Relaxed structures from a DFT study of HCHO adsorbed on Si-terminated PtSi(011) (axes b < a < c)

They can include metastable forms and reference structures, such as a clean host or a free molecule. Learned potentials proposed many of the starting structures, and made any amorphous part.

A slab (CH2OPt48Si48), relaxed in rev-vdW-DF2 with the first 48 atoms held:
100
Lattice="13.2958 0 0 -5.9615 11.8844 0 0 0 22.5" pbc="T T F"
Si 6.135 1.099 6
Si 12.101 1.52 6
Si 1.321 4.07 6
Si 7.286 4.491 6
Si -3.494 7.041 6
Si 2.472 7.462 6
Si 4.988 10.012 6
Si -2.342 10.433 6
Pt 3.877 0.831 6.859
Pt 8.06 2.352 6.859
Pt -0.938 3.802 6.859
Pt 3.245 5.323 6.859
Pt 7.544 6.773 6.859
Pt -1.569 8.294 6.859
Pt 2.729 9.744 6.859
Pt 6.912 11.265 6.859
Pt 10.164 0.376 7.21
Pt 1.167 1.826 7.21
Pt 5.35 3.347 7.21
Pt 9.648 4.797 7.21
Pt 0.535 6.318 7.21
Pt 4.834 7.768 7.21
Pt -4.279 9.289 7.21
Pt 0.019 10.739 7.21
Si 7.906 0.108 8.069
Si 10.422 2.658 8.069
Si 3.091 3.079 8.069
Si 5.607 5.629 8.069
Si -1.723 6.051 8.069
Si 0.793 8.601 8.069
Si 6.758 9.022 8.069
Si -4.021 11.572 8.069
Si 4.608 0.151 9.099
Si 7.124 2.701 9.099
Si -0.206 3.122 9.099
Si 2.31 5.672 9.099
Si 8.275 6.093 9.099
Si -2.505 8.643 9.099
Si 3.461 9.065 9.099
Si 5.977 11.615 9.099
Pt 0.567 0.984 9.958
Pt 4.866 2.433 9.958
Pt 9.049 3.955 9.958
Pt 0.051 5.405 9.958
Pt 4.234 6.926 9.958
Pt 8.533 8.376 9.958
Pt -0.58 9.897 9.958
Pt 3.719 11.347 9.958
Pt 2.133 3.481 10.227
Pt 6.96 0.468 10.261
Pt 11.171 1.961 10.262
Pt 6.356 4.924 10.297
Pt -2.678 6.417 10.266
Pt 1.543 7.908 10.266
Pt 5.811 9.389 10.278
Pt -3.284 10.859 10.256
Si 2.867 1.304 10.972
Si 8.939 1.641 11.13
Si -1.984 4.27 11.115
Si 4.135 4.609 11.143
Si 6.51 7.239 11.13
Si -0.686 7.574 11.125
Si 1.711 10.207 11.112
Si 7.79 10.545 11.174
Si -0.479 1.205 12.309
Si 5.535 1.629 12.283
Si 7.971 4.188 12.317
Si 0.699 4.632 12.27
Si 3.25 7.16 12.292
Si 9.168 7.589 12.305
Si -1.586 10.071 12.265
Si 4.417 10.561 12.304
Pt 1.526 2.415 12.826
Pt 3.584 0.368 12.989
Pt 9.99 5.395 13.029
Pt 0.399 11.311 13.013
Pt 10.517 0.977 13.073
Pt 0.914 6.914 13.051
Pt 5.224 8.394 13.067
Pt -3.936 9.877 13.126
Pt 7.82 1.895 13.215
Pt -1.26 3.4 13.193
Pt 5.638 3.849 13.241
Pt 3.027 4.869 13.221
Pt 7.197 6.337 13.22
Pt -1.806 7.823 13.209
Pt 2.442 9.326 13.192
Pt 6.735 10.867 13.322
Si 3.569 2.594 14.139
Si 1.443 0.291 14.152
Si 9.752 3.16 14.161
Si -1.015 5.677 14.162
Si 4.928 6.125 14.183
Si 7.476 8.642 14.183
Si 0.154 9.066 14.154
Si 2.642 11.61 14.16
O 3.131 2.031 15.656
C 2.014 1.121 15.855
H 1.186 1.688 16.309
H 2.35 0.338 16.552

A slab (CH2OPt48Si48), relaxed in rev-vdW-DF2 with the first 48 atoms held:
100
Lattice="13.2958 0 0 -5.9615 11.8844 0 0 0 22.5" pbc="T T F"
Si 6.135 1.099 6
Si 12.101 1.52 6
Si 1.321 4.07 6
Si 7.286 4.491 6
Si -3.494 7.041 6
Si 2.472 7.462 6
Si 4.988 10.012 6
Si -2.342 10.433 6
Pt 3.877 0.831 6.859
Pt 8.06 2.352 6.859
Pt -0.938 3.802 6.859
Pt 3.245 5.323 6.859
Pt 7.544 6.773 6.859
Pt -1.569 8.294 6.859
Pt 2.729 9.744 6.859
Pt 6.912 11.265 6.859
Pt 10.164 0.376 7.21
Pt 1.167 1.826 7.21
Pt 5.35 3.347 7.21
Pt 9.648 4.797 7.21
Pt 0.535 6.318 7.21
Pt 4.834 7.768 7.21
Pt -4.279 9.289 7.21
Pt 0.019 10.739 7.21
Si 7.906 0.108 8.069
Si 10.422 2.658 8.069
Si 3.091 3.079 8.069
Si 5.607 5.629 8.069
Si -1.723 6.051 8.069
Si 0.793 8.601 8.069
Si 6.758 9.022 8.069
Si -4.021 11.572 8.069
Si 4.608 0.151 9.099
Si 7.124 2.701 9.099
Si -0.206 3.122 9.099
Si 2.31 5.672 9.099
Si 8.275 6.093 9.099
Si -2.505 8.643 9.099
Si 3.461 9.065 9.099
Si 5.977 11.615 9.099
Pt 0.567 0.984 9.958
Pt 4.866 2.433 9.958
Pt 9.049 3.955 9.958
Pt 0.051 5.405 9.958
Pt 4.234 6.926 9.958
Pt 8.533 8.376 9.958
Pt -0.58 9.897 9.958
Pt 3.719 11.347 9.958
Pt 11.175 1.956 10.225
Pt 6.952 0.473 10.26
Pt 2.126 3.438 10.282
Pt 6.354 4.945 10.263
Pt -2.67 6.397 10.257
Pt 1.546 7.912 10.264
Pt 5.805 9.385 10.254
Pt -3.285 10.875 10.262
Si 2.775 1.29 11.135
Si 8.957 1.651 11.103
Si -1.969 4.224 11.116
Si 4.12 4.609 11.117
Si 6.517 7.249 11.102
Si -0.692 7.573 11.11
Si 1.702 10.215 11.104
Si 7.738 10.671 11.127
Si 5.517 1.66 12.272
Si 7.999 4.209 12.26
Si 0.664 4.579 12.289
Si 3.206 7.166 12.275
Si 9.162 7.592 12.269
Si -1.583 10.121 12.253
Si 4.385 10.594 12.29
Pt 1.479 2.391 13.031
Pt 5.681 3.966 13.037
Pt 9.972 5.422 13.002
Pt 0.881 6.909 13.03
Pt 5.176 8.37 13.009
Pt 0.391 11.334 13.023
Pt 10.499 0.981 13.141
Pt -3.903 9.863 13.052
Pt 3.624 0.414 13.187
Pt 7.806 1.91 13.16
Pt 2.983 4.881 13.186
Pt 7.21 6.382 13.192
Pt -1.803 7.846 13.188
Pt 2.419 9.344 13.186
Pt 6.667 10.806 13.235
Pt -1.322 3.455 13.293
Si -0.604 1.32 14.042
Si 3.723 2.715 14.117
Si 2.631 11.643 14.137
Si 1.491 0.025 14.181
Si 9.646 3.231 14.189
Si -1.04 5.715 14.152
Si 4.931 6.12 14.159
Si 7.447 8.671 14.15
Si 0.138 9.08 14.157
O -0.387 1.156 15.701
C 0.847 0.437 15.943
H 1.549 1.082 16.496
H -5.324 11.413 16.532
